Relaxed structures from a DFT study of H at the Σ3 (111)[1-10] symmetric tilt grain boundary in fcc Cu

They can include metastable forms and reference structures, such as a clean host or a free molecule. Learned potentials proposed many of the starting structures, and made any amorphous part.

A periodic cell (144 Cu and 1 H atoms), relaxed in r2SCAN with the first 12 atoms held:
145
Lattice="7.5851 -4.3793 0 7.5851 4.3793 0 0 0 24.7719" pbc="T T T"
Cu 5.057 -2.19 0
Cu 7.585 -2.19 0
Cu 10.113 -2.19 0
Cu 1.264 0 0
Cu 3.793 0 0
Cu 6.321 0 0
Cu 8.849 0 0
Cu 11.378 0 0
Cu 13.906 0 0
Cu 5.057 2.19 0
Cu 7.585 2.19 0
Cu 10.113 2.19 0
Cu 6.315 -2.916 2.065
Cu 8.843 -2.916 2.064
Cu 2.523 -0.727 2.066
Cu 5.05 -0.726 2.065
Cu 7.579 -0.726 2.065
Cu 10.108 -0.726 2.066
Cu 12.637 -0.726 2.066
Cu 3.787 1.463 2.066
Cu 6.315 1.464 2.067
Cu 8.844 1.462 2.066
Cu 11.372 1.463 2.066
Cu 7.58 3.652 2.066
Cu 7.574 -3.643 4.123
Cu 3.781 -1.453 4.128
Cu 6.308 -1.452 4.125
Cu 8.838 -1.453 4.123
Cu 11.368 -1.452 4.125
Cu 2.517 0.737 4.123
Cu 5.045 0.737 4.128
Cu 7.574 0.736 4.127
Cu 10.103 0.736 4.128
Cu 12.631 0.737 4.127
Cu 6.31 2.926 4.128
Cu 8.838 2.924 4.125
Cu 5.04 -2.18 6.19
Cu 7.568 -2.179 6.182
Cu 10.099 -2.179 6.182
Cu 1.248 0.008 6.182
Cu 3.775 0.01 6.188
Cu 6.304 0.009 6.19
Cu 8.833 0.007 6.188
Cu 11.363 0.009 6.191
Cu 13.892 0.01 6.188
Cu 5.042 2.2 6.19
Cu 7.57 2.198 6.19
Cu 10.097 2.198 6.19
Cu 6.301 -2.904 8.25
Cu 8.83 -2.908 8.234
Cu 2.506 -0.721 8.249
Cu 7.562 -0.72 8.25
Cu 10.098 -0.72 8.25
Cu 3.774 1.475 8.249
Cu 7.569 3.658 8.25
Cu 5.032 -0.715 8.25
Cu 12.628 -0.716 8.251
Cu 6.302 1.471 8.254
Cu 8.83 1.465 8.251
Cu 11.358 1.471 8.254
Cu 7.535 -3.65 10.296
Cu 3.764 -1.447 10.319
Cu 6.281 -1.436 10.312
Cu 8.825 -1.416 10.296
Cu 11.368 -1.437 10.312
Cu 2.528 0.73 10.295
Cu 5.032 0.749 10.319
Cu 7.557 0.742 10.319
Cu 10.093 0.742 10.319
Cu 12.618 0.749 10.319
Cu 6.3 2.932 10.319
Cu 8.825 2.917 10.312
H 8.822 -2.903 11.366
Cu 5.025 -2.175 12.389
Cu 7.527 -2.155 12.412
Cu 10.111 -2.154 12.412
Cu 1.232 -0.015 12.412
Cu 3.776 0.01 12.396
Cu 6.293 0.021 12.389
Cu 8.819 0.034 12.396
Cu 11.345 0.021 12.39
Cu 13.862 0.01 12.396
Cu 5.027 2.204 12.389
Cu 7.551 2.209 12.39
Cu 10.086 2.209 12.389
Cu 7.559 -3.636 14.468
Cu 3.767 -1.446 14.461
Cu 6.293 -1.443 14.463
Cu 8.825 -1.443 14.468
Cu 11.357 -1.443 14.463
Cu 2.507 0.743 14.468
Cu 5.032 0.746 14.461
Cu 7.559 0.743 14.462
Cu 10.091 0.743 14.461
Cu 12.618 0.746 14.462
Cu 6.299 2.934 14.461
Cu 8.825 2.93 14.463
Cu 6.302 -2.907 16.525
Cu 8.831 -2.908 16.526
Cu 2.509 -0.72 16.525
Cu 5.036 -0.718 16.521
Cu 7.566 -0.719 16.525
Cu 10.096 -0.719 16.525
Cu 12.625 -0.717 16.521
Cu 3.774 1.472 16.525
Cu 6.302 1.472 16.522
Cu 8.83 1.469 16.521
Cu 11.358 1.471 16.522
Cu 7.567 3.66 16.525
Cu 5.041 -2.18 18.584
Cu 7.57 -2.18 18.586
Cu 10.098 -2.18 18.586
Cu 1.249 0.009 18.586
Cu 3.777 0.009 18.585
Cu 6.305 0.009 18.584
Cu 8.834 0.009 18.585
Cu 11.363 0.01 18.584
Cu 13.891 0.009 18.585
Cu 5.042 2.2 18.585
Cu 7.57 2.198 18.584
Cu 10.098 2.198 18.585
Cu 7.573 -3.642 20.647
Cu 3.78 -1.453 20.646
Cu 6.309 -1.452 20.646
Cu 8.838 -1.452 20.647
Cu 11.366 -1.452 20.646
Cu 2.517 0.737 20.647
Cu 5.045 0.738 20.646
Cu 7.573 0.737 20.646
Cu 10.102 0.737 20.646
Cu 12.63 0.737 20.646
Cu 6.309 2.927 20.646
Cu 8.837 2.927 20.646
Cu 6.314 -2.916 22.707
Cu 8.843 -2.915 22.707
Cu 2.522 -0.726 22.707
Cu 5.05 -0.726 22.706
Cu 7.578 -0.726 22.707
Cu 10.107 -0.726 22.707
Cu 12.636 -0.726 22.706
Cu 3.786 1.464 22.707
Cu 6.315 1.464 22.707
Cu 8.843 1.464 22.706
Cu 11.371 1.463 22.707
Cu 7.579 3.653 22.707

A periodic cell (144 Cu and 1 H atoms), relaxed in r2SCAN with the first 12 atoms held:
145
Lattice="7.5851 -4.3793 0 7.5851 4.3793 0 0 0 24.7719" pbc="T T T"
Cu 5.057 -2.19 0
Cu 7.585 -2.19 0
Cu 10.113 -2.19 0
Cu 1.264 0 0
Cu 3.793 0 0
Cu 6.321 0 0
Cu 8.849 0 0
Cu 11.378 0 0
Cu 13.906 0 0
Cu 5.057 2.19 0
Cu 7.585 2.19 0
Cu 10.113 2.19 0
Cu 6.313 -2.915 2.065
Cu 8.843 -2.916 2.063
Cu 2.522 -0.726 2.063
Cu 5.051 -0.726 2.067
Cu 7.579 -0.726 2.067
Cu 10.108 -0.726 2.067
Cu 12.636 -0.726 2.067
Cu 3.788 1.464 2.065
Cu 6.315 1.463 2.067
Cu 8.843 1.462 2.065
Cu 11.371 1.464 2.067
Cu 7.579 3.653 2.063
Cu 7.572 -3.641 4.12
Cu 3.779 -1.451 4.126
Cu 6.308 -1.452 4.129
Cu 8.837 -1.454 4.126
Cu 11.367 -1.452 4.129
Cu 2.518 0.738 4.12
Cu 5.046 0.738 4.128
Cu 7.574 0.736 4.129
Cu 10.101 0.736 4.128
Cu 12.629 0.738 4.129
Cu 6.311 2.928 4.126
Cu 8.837 2.925 4.12
Cu 5.036 -2.177 6.189
Cu 7.566 -2.182 6.188
Cu 10.101 -2.181 6.188
Cu 1.248 0.01 6.171
Cu 3.778 0.014 6.187
Cu 6.305 0.01 6.192
Cu 8.834 0.004 6.189
Cu 11.362 0.01 6.192
Cu 13.89 0.014 6.188
Cu 5.046 2.202 6.189
Cu 7.572 2.197 6.188
Cu 10.095 2.197 6.187
Cu 8.831 -2.877 8.235
Cu 2.535 -0.733 8.234
Cu 7.54 3.646 8.235
Cu 6.286 -2.899 8.252
Cu 5.038 -0.714 8.259
Cu 7.562 -0.72 8.259
Cu 10.098 -0.72 8.258
Cu 12.623 -0.714 8.259
Cu 3.788 1.48 8.252
Cu 6.305 1.47 8.258
Cu 8.83 1.455 8.252
Cu 11.355 1.469 8.259
H 1.243 0.013 9.295
Cu 7.534 -3.619 10.347
Cu 3.782 -1.453 10.33
Cu 6.299 -1.442 10.324
Cu 8.824 -1.428 10.33
Cu 11.349 -1.442 10.324
Cu 5.032 0.741 10.324
Cu 7.556 0.747 10.324
Cu 10.092 0.747 10.324
Cu 12.616 0.741 10.324
Cu 2.53 0.761 10.347
Cu 6.281 2.927 10.33
Cu 8.823 2.904 10.347
Cu 5.03 -2.173 12.398
Cu 7.557 -2.169 12.398
Cu 10.08 -2.168 12.397
Cu 1.233 0.019 12.413
Cu 3.762 0.015 12.398
Cu 6.29 0.019 12.395
Cu 8.818 0.024 12.398
Cu 11.347 0.019 12.395
Cu 13.874 0.016 12.398
Cu 5.021 2.206 12.398
Cu 7.551 2.21 12.398
Cu 10.086 2.21 12.398
Cu 7.559 -3.633 14.467
Cu 3.769 -1.445 14.463
Cu 6.297 -1.444 14.463
Cu 8.825 -1.444 14.463
Cu 11.353 -1.444 14.463
Cu 2.506 0.746 14.466
Cu 5.032 0.745 14.463
Cu 7.56 0.745 14.463
Cu 10.089 0.745 14.463
Cu 12.617 0.744 14.463
Cu 6.296 2.934 14.463
Cu 8.825 2.933 14.466
Cu 6.302 -2.907 16.525
Cu 8.831 -2.908 16.524
Cu 2.51 -0.718 16.524
Cu 5.038 -0.718 16.523
Cu 7.567 -0.718 16.523
Cu 10.095 -0.718 16.523
Cu 12.623 -0.719 16.523
Cu 3.775 1.472 16.525
Cu 6.302 1.471 16.523
Cu 8.831 1.471 16.525
Cu 11.359 1.471 16.523
Cu 7.567 3.661 16.524
Cu 5.042 -2.18 18.586
Cu 7.57 -2.18 18.585
Cu 10.098 -2.18 18.585
Cu 1.249 0.009 18.585
Cu 3.777 0.01 18.585
Cu 6.306 0.01 18.585
Cu 8.834 0.01 18.585
Cu 11.362 0.009 18.585
Cu 13.891 0.009 18.585
Cu 5.041 2.199 18.585
Cu 7.57 2.199 18.585
Cu 10.098 2.199 18.585
Cu 7.573 -3.642 20.646
Cu 3.781 -1.452 20.646
Cu 6.309 -1.452 20.647
Cu 8.837 -1.452 20.646
Cu 11.366 -1.453 20.647
Cu 2.517 0.737 20.647
Cu 5.045 0.738 20.647
Cu 7.573 0.738 20.647
Cu 10.101 0.737 20.647
Cu 12.63 0.737 20.647
Cu 6.309 2.927 20.646
Cu 8.837 2.927 20.647
Cu 6.314 -2.915 22.707
Cu 8.842 -2.915 22.706
Cu 2.522 -0.726 22.707
Cu 5.05 -0.726 22.707
Cu 7.579 -0.725 22.707
Cu 10.106 -0.726 22.706
Cu 12.635 -0.726 22.707
Cu 3.786 1.464 22.707
Cu 6.314 1.464 22.706
Cu 8.842 1.464 22.707
Cu 11.371 1.464 22.707
Cu 7.578 3.654 22.706

A periodic cell (144 Cu and 1 H atoms), relaxed in r2SCAN with the first 12 atoms held:
145
Lattice="7.5851 -4.3793 0 7.5851 4.3793 0 0 0 24.7719" pbc="T T T"
Cu 5.057 -2.19 0
Cu 7.585 -2.19 0
Cu 10.113 -2.19 0
Cu 1.264 0 0
Cu 3.793 0 0
Cu 6.321 0 0
Cu 8.849 0 0
Cu 11.378 0 0
Cu 13.906 0 0
Cu 5.057 2.19 0
Cu 7.585 2.19 0
Cu 10.113 2.19 0
Cu 6.314 -2.915 2.065
Cu 8.843 -2.916 2.063
Cu 2.522 -0.726 2.063
Cu 5.05 -0.725 2.065
Cu 7.579 -0.727 2.065
Cu 10.108 -0.727 2.065
Cu 12.636 -0.726 2.065
Cu 3.788 1.464 2.066
Cu 6.316 1.463 2.065
Cu 8.843 1.462 2.066
Cu 11.37 1.463 2.065
Cu 7.579 3.653 2.063
Cu 7.573 -3.642 4.121
Cu 3.78 -1.452 4.123
Cu 6.307 -1.452 4.125
Cu 8.838 -1.454 4.123
Cu 11.368 -1.452 4.126
Cu 2.516 0.737 4.121
Cu 5.047 0.738 4.126
Cu 7.574 0.734 4.126
Cu 10.101 0.735 4.126
Cu 12.628 0.738 4.125
Cu 6.31 2.927 4.123
Cu 8.837 2.927 4.121
Cu 5.036 -2.177 6.189
Cu 7.566 -2.18 6.181
Cu 10.101 -2.18 6.181
Cu 1.248 0.01 6.181
Cu 3.778 0.012 6.181
Cu 6.305 0.01 6.192
Cu 8.833 0.004 6.189
Cu 11.361 0.009 6.192
Cu 13.888 0.012 6.181
Cu 5.046 2.202 6.189
Cu 7.571 2.197 6.181
Cu 10.096 2.197 6.181
Cu 6.29 -2.901 8.24
Cu 8.83 -2.902 8.234
Cu 2.513 -0.721 8.234
Cu 3.785 1.478 8.241
Cu 8.83 1.458 8.24
Cu 7.561 3.658 8.234
Cu 5.033 -0.713 8.253
Cu 7.563 -0.726 8.253
Cu 10.097 -0.725 8.253
Cu 12.627 -0.712 8.253
Cu 6.309 1.472 8.253
Cu 11.351 1.472 8.252
Cu 7.491 -3.594 10.289
Cu 3.776 -1.45 10.318
Cu 6.289 -1.436 10.319
Cu 8.824 -1.435 10.318
Cu 11.359 -1.435 10.319
Cu 5.043 0.745 10.32
Cu 7.554 0.734 10.319
Cu 10.094 0.735 10.32
Cu 12.606 0.746 10.319
Cu 2.573 0.786 10.287
Cu 6.287 2.93 10.318
Cu 8.823 2.853 10.288
H 1.242 0.013 10.85
Cu 5.026 -2.171 12.392
Cu 7.548 -2.159 12.401
Cu 10.089 -2.159 12.401
Cu 3.775 0.018 12.402
Cu 6.29 0.018 12.396
Cu 8.818 0.019 12.392
Cu 11.347 0.019 12.396
Cu 13.861 0.018 12.401
Cu 5.025 2.208 12.392
Cu 7.547 2.197 12.401
Cu 10.089 2.196 12.402
Cu 1.232 0.019 12.486
Cu 7.552 -3.63 14.477
Cu 3.765 -1.443 14.462
Cu 6.29 -1.442 14.467
Cu 8.825 -1.448 14.462
Cu 11.358 -1.442 14.467
Cu 2.512 0.749 14.477
Cu 5.037 0.749 14.467
Cu 7.561 0.739 14.467
Cu 10.088 0.739 14.467
Cu 12.612 0.749 14.467
Cu 6.299 2.936 14.462
Cu 8.825 2.925 14.477
Cu 6.3 -2.907 16.529
Cu 8.831 -2.908 16.531
Cu 2.51 -0.719 16.532
Cu 5.035 -0.716 16.526
Cu 7.566 -0.721 16.526
Cu 10.095 -0.722 16.526
Cu 12.625 -0.716 16.526
Cu 3.776 1.473 16.528
Cu 6.305 1.472 16.526
Cu 8.83 1.469 16.528
Cu 11.355 1.472 16.526
Cu 7.566 3.661 16.531
Cu 5.04 -2.179 18.586
Cu 7.569 -2.181 18.59
Cu 10.099 -2.18 18.59
Cu 1.249 0.009 18.591
Cu 3.777 0.011 18.59
Cu 6.306 0.01 18.585
Cu 8.834 0.008 18.587
Cu 11.362 0.009 18.585
Cu 13.891 0.01 18.59
Cu 5.042 2.2 18.587
Cu 7.57 2.199 18.59
Cu 10.097 2.199 18.59
Cu 3.78 -1.452 20.648
Cu 6.308 -1.452 20.648
Cu 8.837 -1.452 20.649
Cu 11.365 -1.452 20.648
Cu 5.045 0.738 20.648
Cu 7.572 0.737 20.648
Cu 10.101 0.737 20.648
Cu 12.629 0.738 20.648
Cu 6.308 2.927 20.649
Cu 7.573 -3.642 20.651
Cu 2.516 0.738 20.65
Cu 8.837 2.927 20.65
Cu 6.314 -2.915 22.707
Cu 8.842 -2.915 22.708
Cu 2.522 -0.726 22.708
Cu 5.05 -0.725 22.707
Cu 7.578 -0.726 22.708
Cu 10.107 -0.726 22.708
Cu 12.635 -0.726 22.708
Cu 3.786 1.464 22.707
Cu 6.315 1.464 22.708
Cu 8.842 1.463 22.707
Cu 11.37 1.464 22.707
Cu 7.578 3.653 22.708

A periodic cell (144 Cu and 1 H atoms), relaxed in r2SCAN with the first 12 atoms held:
145
Lattice="7.5851 -4.3793 0 7.5851 4.3793 0 0 0 24.7719" pbc="T T T"
Cu 5.057 -2.19 0
Cu 7.585 -2.19 0
Cu 10.113 -2.19 0
Cu 1.264 0 0
Cu 3.793 0 0
Cu 6.321 0 0
Cu 8.849 0 0
Cu 11.378 0 0
Cu 13.906 0 0
Cu 5.057 2.19 0
Cu 7.585 2.19 0
Cu 10.113 2.19 0
Cu 6.314 -2.916 2.065
Cu 8.843 -2.916 2.063
Cu 2.522 -0.727 2.063
Cu 5.05 -0.726 2.064
Cu 7.578 -0.726 2.065
Cu 10.108 -0.727 2.064
Cu 12.637 -0.726 2.066
Cu 3.787 1.464 2.063
Cu 6.316 1.464 2.066
Cu 8.843 1.462 2.066
Cu 11.372 1.462 2.066
Cu 7.58 3.653 2.064
Cu 7.573 -3.642 4.122
Cu 3.781 -1.454 4.122
Cu 6.308 -1.452 4.126
Cu 8.837 -1.453 4.122
Cu 11.368 -1.453 4.122
Cu 2.517 0.737 4.12
Cu 5.046 0.737 4.122
Cu 7.574 0.737 4.128
Cu 10.103 0.734 4.127
Cu 12.63 0.736 4.128
Cu 6.312 2.927 4.127
Cu 8.839 2.925 4.122
Cu 5.038 -2.179 6.188
Cu 7.567 -2.179 6.183
Cu 10.098 -2.18 6.178
Cu 1.248 0.009 6.178
Cu 3.776 0.009 6.178
Cu 6.302 0.012 6.188
Cu 8.833 0.006 6.189
Cu 11.363 0.006 6.188
Cu 13.893 0.011 6.189
Cu 5.044 2.2 6.183
Cu 7.573 2.2 6.188
Cu 10.098 2.196 6.183
Cu 6.296 -2.903 8.248
Cu 8.822 -2.903 8.233
Cu 2.508 -0.727 8.233
Cu 7.559 -0.716 8.248
Cu 12.628 -0.716 8.249
Cu 3.781 1.476 8.233
Cu 6.307 1.476 8.249
Cu 8.831 1.465 8.249
Cu 11.357 1.464 8.249
Cu 5.032 -0.716 8.25
Cu 10.093 -0.723 8.251
Cu 7.569 3.664 8.251
Cu 2.505 0.744 10.223
Cu 7.546 -3.631 10.307
Cu 3.771 -1.459 10.307
Cu 6.293 -1.443 10.318
Cu 8.814 -1.435 10.307
Cu 11.362 -1.435 10.308
Cu 5.045 0.748 10.307
Cu 7.56 0.744 10.314
Cu 10.089 0.741 10.318
Cu 12.617 0.745 10.314
Cu 6.299 2.936 10.318
Cu 8.82 2.921 10.308
H 2.493 0.75 11.866
Cu 5.03 -2.182 12.391
Cu 7.542 -2.165 12.393
Cu 10.082 -2.087 12.416
Cu 1.16 -0.024 12.416
Cu 3.832 -0.023 12.416
Cu 6.301 0.019 12.391
Cu 8.811 0.028 12.391
Cu 11.353 0.029 12.391
Cu 13.862 0.02 12.391
Cu 5.036 2.214 12.392
Cu 7.548 2.197 12.391
Cu 10.082 2.196 12.392
Cu 7.555 -3.629 14.47
Cu 3.766 -1.453 14.469
Cu 6.29 -1.442 14.465
Cu 8.816 -1.444 14.47
Cu 11.361 -1.443 14.47
Cu 2.503 0.744 14.48
Cu 7.56 0.744 14.467
Cu 10.089 0.737 14.465
Cu 12.617 0.744 14.467
Cu 5.037 0.75 14.469
Cu 6.302 2.938 14.465
Cu 8.827 2.926 14.47
Cu 6.3 -2.906 16.526
Cu 8.829 -2.908 16.53
Cu 2.509 -0.72 16.53
Cu 5.035 -0.717 16.528
Cu 7.563 -0.718 16.526
Cu 10.094 -0.72 16.528
Cu 12.625 -0.718 16.527
Cu 3.775 1.472 16.53
Cu 6.303 1.474 16.526
Cu 8.83 1.469 16.527
Cu 11.357 1.469 16.526
Cu 7.567 3.662 16.528
Cu 5.04 -2.18 18.587
Cu 7.569 -2.18 18.589
Cu 10.097 -2.181 18.59
Cu 1.248 0.01 18.59
Cu 3.776 0.01 18.59
Cu 6.305 0.01 18.587
Cu 8.833 0.009 18.587
Cu 11.361 0.009 18.587
Cu 13.89 0.01 18.587
Cu 5.041 2.2 18.589
Cu 7.569 2.199 18.587
Cu 10.097 2.199 18.589
Cu 7.572 -3.642 20.649
Cu 3.78 -1.453 20.649
Cu 6.308 -1.452 20.648
Cu 8.837 -1.452 20.649
Cu 11.365 -1.452 20.649
Cu 5.045 0.737 20.649
Cu 7.573 0.738 20.648
Cu 10.101 0.737 20.647
Cu 12.629 0.737 20.648
Cu 6.309 2.927 20.647
Cu 8.836 2.927 20.649
Cu 2.516 0.737 20.65
Cu 6.314 -2.915 22.707
Cu 8.842 -2.915 22.708
Cu 2.521 -0.726 22.708
Cu 5.05 -0.726 22.708
Cu 7.578 -0.726 22.708
Cu 10.107 -0.726 22.708
Cu 12.635 -0.726 22.708
Cu 3.786 1.464 22.708
Cu 6.314 1.465 22.707
Cu 8.843 1.464 22.708
Cu 11.37 1.463 22.707
Cu 7.578 3.653 22.708

A periodic cell (144 Cu and 1 H atoms), relaxed in r2SCAN with the first 12 atoms held:
145
Lattice="7.5851 -4.3793 0 7.5851 4.3793 0 0 0 24.7719" pbc="T T T"
Cu 5.057 -2.19 0
Cu 7.585 -2.19 0
Cu 10.113 -2.19 0
Cu 1.264 0 0
Cu 3.793 0 0
Cu 6.321 0 0
Cu 8.849 0 0
Cu 11.378 0 0
Cu 13.906 0 0
Cu 5.057 2.19 0
Cu 7.585 2.19 0
Cu 10.113 2.19 0
Cu 6.314 -2.915 2.063
Cu 8.843 -2.916 2.062
Cu 2.522 -0.727 2.063
Cu 5.049 -0.726 2.066
Cu 7.578 -0.726 2.063
Cu 10.109 -0.726 2.063
Cu 12.638 -0.726 2.067
Cu 3.787 1.464 2.063
Cu 6.315 1.463 2.068
Cu 8.844 1.461 2.067
Cu 11.372 1.463 2.068
Cu 7.58 3.652 2.063
Cu 7.573 -3.643 4.118
Cu 3.777 -1.452 4.127
Cu 6.307 -1.451 4.123
Cu 8.838 -1.452 4.118
Cu 11.369 -1.451 4.123
Cu 2.516 0.737 4.118
Cu 5.042 0.739 4.127
Cu 7.573 0.734 4.127
Cu 10.102 0.734 4.127
Cu 12.632 0.739 4.127
Cu 6.312 2.927 4.127
Cu 8.838 2.923 4.123
Cu 5.036 -2.175 6.188
Cu 7.561 -2.176 6.174
Cu 10.105 -2.175 6.173
Cu 1.248 0.001 6.173
Cu 3.772 0.012 6.189
Cu 6.298 0.012 6.188
Cu 8.833 0.005 6.19
Cu 11.367 0.012 6.188
Cu 13.893 0.012 6.19
Cu 5.046 2.204 6.188
Cu 7.57 2.193 6.188
Cu 10.096 2.192 6.188
Cu 6.287 -2.905 8.248
Cu 8.831 -2.908 8.165
Cu 2.513 -0.732 8.248
Cu 7.556 -0.707 8.248
Cu 10.103 -0.707 8.248
Cu 3.787 1.474 8.248
Cu 7.561 3.648 8.248
Cu 5.035 -0.717 8.258
Cu 12.624 -0.717 8.259
Cu 6.301 1.472 8.255
Cu 8.83 1.469 8.259
Cu 11.358 1.472 8.255
H 8.82 -2.902 9.803
Cu 3.772 -1.454 10.326
Cu 6.285 -1.439 10.328
Cu 11.361 -1.439 10.327
Cu 5.042 0.745 10.326
Cu 12.604 0.746 10.325
Cu 7.553 0.755 10.325
Cu 10.093 0.756 10.326
Cu 6.289 2.925 10.326
Cu 8.823 2.924 10.327
Cu 7.487 -3.676 10.355
Cu 8.824 -1.361 10.355
Cu 2.572 0.705 10.354
Cu 5.028 -2.175 12.399
Cu 7.549 -2.168 12.413
Cu 10.086 -2.168 12.413
Cu 1.232 0.014 12.413
Cu 3.771 0.013 12.408
Cu 6.295 0.018 12.399
Cu 8.817 0.032 12.409
Cu 11.34 0.019 12.399
Cu 13.863 0.013 12.409
Cu 5.021 2.203 12.399
Cu 7.55 2.214 12.399
Cu 10.084 2.215 12.399
Cu 7.558 -3.635 14.468
Cu 3.768 -1.446 14.469
Cu 6.292 -1.443 14.469
Cu 8.824 -1.443 14.468
Cu 11.356 -1.443 14.47
Cu 2.504 0.744 14.468
Cu 5.033 0.745 14.469
Cu 7.559 0.747 14.469
Cu 10.088 0.746 14.468
Cu 12.615 0.744 14.469
Cu 6.294 2.934 14.468
Cu 8.824 2.931 14.47
Cu 6.302 -2.907 16.527
Cu 8.83 -2.908 16.527
Cu 2.509 -0.718 16.527
Cu 5.036 -0.718 16.531
Cu 7.565 -0.719 16.527
Cu 10.094 -0.718 16.527
Cu 12.623 -0.717 16.53
Cu 3.773 1.472 16.527
Cu 6.301 1.472 16.528
Cu 8.83 1.47 16.53
Cu 11.358 1.471 16.528
Cu 7.566 3.661 16.527
Cu 5.041 -2.181 18.589
Cu 7.569 -2.18 18.588
Cu 10.097 -2.18 18.588
Cu 1.248 0.01 18.588
Cu 3.776 0.01 18.588
Cu 6.306 0.01 18.589
Cu 8.834 0.009 18.588
Cu 11.361 0.01 18.588
Cu 13.89 0.01 18.588
Cu 5.04 2.199 18.588
Cu 7.569 2.2 18.588
Cu 10.097 2.2 18.588
Cu 7.572 -3.642 20.649
Cu 3.78 -1.452 20.649
Cu 6.309 -1.452 20.648
Cu 8.836 -1.452 20.649
Cu 11.365 -1.452 20.649
Cu 2.516 0.737 20.649
Cu 5.044 0.737 20.648
Cu 7.573 0.738 20.649
Cu 10.1 0.738 20.648
Cu 12.629 0.736 20.649
Cu 6.308 2.927 20.648
Cu 8.836 2.927 20.649
Cu 6.314 -2.915 22.707
Cu 8.842 -2.915 22.707
Cu 2.521 -0.725 22.708
Cu 5.05 -0.726 22.708
Cu 7.578 -0.726 22.708
Cu 10.106 -0.725 22.707
Cu 12.635 -0.726 22.708
Cu 3.785 1.464 22.708
Cu 6.314 1.465 22.707
Cu 8.842 1.464 22.708
Cu 11.37 1.463 22.707
Cu 7.578 3.654 22.707

A periodic cell (143 Cu and 1 H atoms), relaxed in r2SCAN with the first 12 atoms held:
144
Lattice="7.5851 -4.3793 0 7.5851 4.3793 0 0 0 24.7719" pbc="T T T"
Cu 5.057 -2.19 0
Cu 7.585 -2.19 0
Cu 10.113 -2.19 0
Cu 1.264 0 0
Cu 3.793 0 0
Cu 6.321 0 0
Cu 8.849 0 0
Cu 11.378 0 0
Cu 13.906 0 0
Cu 5.057 2.19 0
Cu 7.585 2.19 0
Cu 10.113 2.19 0
Cu 6.316 -2.915 2.067
Cu 8.845 -2.915 2.069
Cu 2.523 -0.725 2.069
Cu 5.052 -0.726 2.07
Cu 7.581 -0.726 2.069
Cu 10.108 -0.725 2.07
Cu 12.636 -0.726 2.069
Cu 3.789 1.465 2.07
Cu 6.315 1.464 2.069
Cu 8.845 1.464 2.067
Cu 11.373 1.465 2.069
Cu 7.58 3.654 2.067
Cu 7.574 -3.641 4.129
Cu 6.313 -1.452 4.132
Cu 8.841 -1.453 4.134
Cu 11.367 -1.451 4.137
Cu 3.782 -1.45 4.134
Cu 2.521 0.74 4.132
Cu 5.047 0.737 4.137
Cu 7.576 0.739 4.131
Cu 10.104 0.74 4.131
Cu 12.633 0.738 4.131
Cu 6.312 2.928 4.129
Cu 8.838 2.927 4.129
Cu 5.044 -2.176 6.192
Cu 7.572 -2.183 6.198
Cu 10.101 -2.18 6.205
Cu 1.253 0.012 6.186
Cu 3.778 0.014 6.205
Cu 6.312 0.009 6.197
Cu 8.838 0.011 6.193
Cu 11.365 0.016 6.197
Cu 13.894 0.011 6.199
Cu 5.046 2.202 6.192
Cu 7.572 2.202 6.198
Cu 10.097 2.204 6.198
Cu 6.293 -2.9 8.256
Cu 8.85 -2.889 8.272
Cu 2.532 -0.708 8.27
Cu 5.039 -0.709 8.265
Cu 7.572 -0.724 8.262
Cu 10.102 -0.721 8.264
Cu 12.622 -0.716 8.264
Cu 3.782 1.477 8.268
Cu 6.303 1.471 8.263
Cu 8.832 1.462 8.256
Cu 11.355 1.482 8.262
Cu 7.56 3.659 8.257
H 1.302 0.052 9.349
Cu 7.567 -3.622 10.341
Cu 11.331 -1.47 10.319
Cu 3.775 -1.443 10.327
Cu 6.299 -1.444 10.319
Cu 8.829 -1.441 10.326
Cu 5 0.738 10.319
Cu 10.091 0.747 10.319
Cu 12.62 0.738 10.319
Cu 7.555 0.751 10.319
Cu 6.274 2.923 10.329
Cu 8.838 2.933 10.34
Cu 5.019 -2.172 12.385
Cu 7.556 -2.174 12.386
Cu 10.075 -2.189 12.362
Cu 1.237 0.02 12.392
Cu 3.742 0.02 12.361
Cu 6.277 0.02 12.381
Cu 8.814 0.012 12.385
Cu 11.343 0.006 12.381
Cu 13.878 0.016 12.384
Cu 5.01 2.198 12.382
Cu 7.554 2.21 12.383
Cu 10.082 2.21 12.386
Cu 3.763 -1.446 14.448
Cu 8.822 -1.449 14.449
Cu 11.347 -1.45 14.448
Cu 2.502 0.743 14.442
Cu 5.025 0.741 14.448
Cu 7.556 0.741 14.446
Cu 10.085 0.741 14.45
Cu 12.613 0.741 14.445
Cu 6.29 2.93 14.448
Cu 7.556 -3.636 14.455
Cu 6.293 -1.448 14.45
Cu 8.822 2.929 14.454
Cu 6.298 -2.911 16.514
Cu 8.829 -2.911 16.511
Cu 2.507 -0.72 16.511
Cu 5.035 -0.721 16.51
Cu 7.564 -0.722 16.512
Cu 10.092 -0.721 16.511
Cu 12.619 -0.721 16.511
Cu 3.77 1.468 16.511
Cu 6.298 1.467 16.511
Cu 8.826 1.468 16.514
Cu 11.357 1.47 16.511
Cu 7.562 3.657 16.511
Cu 5.039 -2.182 18.576
Cu 7.568 -2.182 18.576
Cu 10.095 -2.182 18.576
Cu 1.246 0.007 18.576
Cu 3.775 0.008 18.575
Cu 6.303 0.007 18.577
Cu 8.831 0.008 18.576
Cu 11.359 0.007 18.576
Cu 13.888 0.007 18.576
Cu 5.038 2.197 18.575
Cu 7.566 2.198 18.576
Cu 10.095 2.197 18.575
Cu 7.571 -3.643 20.64
Cu 3.779 -1.454 20.64
Cu 6.307 -1.454 20.642
Cu 8.835 -1.454 20.64
Cu 11.364 -1.454 20.641
Cu 2.514 0.736 20.64
Cu 5.043 0.736 20.64
Cu 7.571 0.736 20.64
Cu 10.099 0.736 20.642
Cu 12.628 0.736 20.64
Cu 6.306 2.926 20.642
Cu 8.835 2.925 20.64
Cu 6.313 -2.916 22.704
Cu 8.841 -2.916 22.703
Cu 2.521 -0.726 22.704
Cu 5.049 -0.726 22.704
Cu 7.578 -0.726 22.703
Cu 10.105 -0.727 22.703
Cu 12.633 -0.727 22.703
Cu 3.784 1.463 22.704
Cu 6.313 1.463 22.703
Cu 8.841 1.464 22.704
Cu 11.37 1.463 22.704
Cu 7.577 3.653 22.703
